Relaxed structures: GaAs0.0625Sb0.9375/InAs0.9375Sb0.0625 on GaSb(110)

Each layer is strained to the substrate's lattice, and an alloy is one quasirandom cell.

A superlattice of the two layers (As32Ga32In32Sb32), relaxed in r2SCAN:
128
Lattice="8.6394 0 0 0 12.218 0 0 0 34.4709" pbc="T T T"
Ga 4.317 0.111 1.011
Ga 0.006 6.2 1.03
Ga 0.002 0.196 1.138
Sb 6.5 4.66 1.106
Ga 4.311 6.16 1.07
Sb 2.141 10.837 1.108
Sb 6.497 10.838 1.14
Sb 2.138 4.66 1.151
Sb 4.322 1.634 3.181
As 8.635 1.637 3.205
Ga 6.575 3.084 3.232
Sb 4.323 7.753 3.188
Sb 8.634 7.758 3.179
Ga 2.161 9.276 3.231
Ga 2.062 3.068 3.256
Ga 6.477 9.289 3.262
Ga 4.319 0.105 5.335
Ga 0 0.185 5.253
Ga 0 6.217 5.332
Ga 4.319 6.195 5.325
Sb 2.143 4.669 5.366
Sb 6.496 4.669 5.359
Sb 2.143 10.829 5.36
Sb 6.496 10.833 5.384
Sb 0.002 1.64 7.493
Sb 4.319 1.64 7.492
Ga 2.155 3.163 7.528
Ga 6.485 3.161 7.523
Sb 0.001 7.746 7.491
Sb 4.319 7.751 7.492
Ga 2.142 9.297 7.524
Ga 6.498 9.292 7.533
Ga 4.32 0.104 9.644
Ga 0.001 6.213 9.641
Ga 4.319 6.193 9.65
Ga 0.001 0.186 9.729
Sb 2.144 4.67 9.689
Sb 6.496 4.669 9.688
Sb 2.143 10.826 9.691
Sb 6.497 10.827 9.69
As 0.001 1.649 11.764
Sb 4.319 1.644 11.784
Ga 2.065 3.088 11.823
Ga 6.575 3.087 11.826
Sb 0.001 7.745 11.789
Sb 4.32 7.743 11.782
Ga 2.162 9.271 11.831
Ga 6.479 9.267 11.82
Ga 0.001 0.2 13.794
Ga 4.32 0.108 13.918
Ga 0.002 6.214 13.934
Ga 4.32 6.175 13.9
Sb 6.502 10.841 13.935
Sb 2.14 4.659 13.967
Sb 6.501 4.661 13.973
Sb 2.139 10.837 13.962
Sb 8.637 1.627 16.029
Sb 4.325 7.758 16.026
Sb 4.325 1.629 16.073
Ga 2.158 3.139 16.141
Sb 8.637 7.754 16.07
Ga 2.152 9.285 16.132
Ga 6.491 9.297 16.093
Ga 6.485 3.155 16.159
As 2.164 4.485 18.185
As 6.477 4.481 18.224
In 4.314 6.011 18.243
As 2.164 10.581 18.223
As 6.477 10.581 18.18
In 0.007 5.994 18.265
In 0.002 12.107 18.259
In 4.319 12.115 18.291
In 6.481 8.953 20.257
As 0.02 1.446 20.398
As 4.301 1.449 20.422
In 6.479 2.945 20.388
In 2.161 2.983 20.356
As 0.023 7.49 20.422
As 4.298 7.49 20.415
In 2.16 9.048 20.383
Sb 6.48 10.572 22.517
As 2.159 4.469 22.55
As 6.481 4.466 22.557
In 4.321 5.992 22.593
In 8.638 5.992 22.597
As 2.159 10.576 22.552
In 0.087 12.19 22.584
In 4.232 12.187 22.595
In 6.481 2.945 24.72
In 2.159 2.966 24.728
In 2.159 9.057 24.722
As 0.014 1.438 24.771
As 4.307 1.441 24.771
As 0.018 7.501 24.764
As 4.301 7.5 24.764
In 6.48 8.981 24.79
As 2.159 4.466 26.883
As 6.48 4.467 26.882
In 0.012 5.975 26.912
In 4.307 5.974 26.917
As 2.159 10.58 26.882
As 6.481 10.581 26.878
In 0.004 12.109 26.926
In 4.316 12.105 26.913
In 6.481 2.943 29.039
In 2.158 2.962 29.031
In 6.48 8.977 28.956
In 2.158 9.053 29.034
As 0.013 1.43 29.09
As 4.306 1.437 29.059
As 0.017 7.499 29.06
As 4.301 7.5 29.068
As 2.163 4.481 31.193
As 6.476 4.477 31.188
In 8.638 5.994 31.24
As 2.161 10.571 31.2
Sb 6.474 10.564 31.225
In 4.231 12.184 31.249
In 4.321 6.009 31.261
In 0.085 12.176 31.295
In 6.48 2.959 33.338
As 4.3 1.461 33.423
In 2.156 3.001 33.371
As 0.022 7.501 33.427
In 2.154 9.074 33.375
As 0.017 1.463 33.48
As 4.296 7.495 33.471
In 6.484 8.979 33.497
